Relaxed surfaces of ZnN3InSn (Pnnm)

Miller indices refer to the conventional cell with roughly a = 17.9 Å, b = 5.6 Å, c = 3.5 Å. A slab's termination, or an adsorbate's site, needn't be the most stable one. Unless it was free, the lattice is the bulk crystal's, which may come from another functional.

A (100) slab (4 In, 12 N, 4 Sn and 4 Zn atoms), relaxed in r2SCAN:
24
Lattice="3.43 0 0 0 5.6341 0 0 0 30.0443" pbc="T T F"
N 1.715 1.771 7.214
Zn 1.715 3.687 7.448
Sn 0 0.974 7.964
N 0 4.529 8.004
N 0 1.602 10.014
In 0 3.773 10.047
In 1.715 0.977 11.152
N 1.715 4.433 11.166
N 1.715 1.705 13.164
Sn 1.715 3.767 13.169
Zn 0 1.011 14.003
N 0 4.556 13.987
Zn 0 4.623 16.042
N 0 1.078 16.057
Sn 1.715 1.867 16.875
N 1.715 3.929 16.88
N 1.715 1.202 18.879
In 1.715 4.658 18.892
In 0 1.861 19.997
N 0 4.032 20.03
N 0 1.105 22.041
Sn 0 4.66 22.08
Zn 1.715 1.947 22.597
N 1.715 3.863 22.83
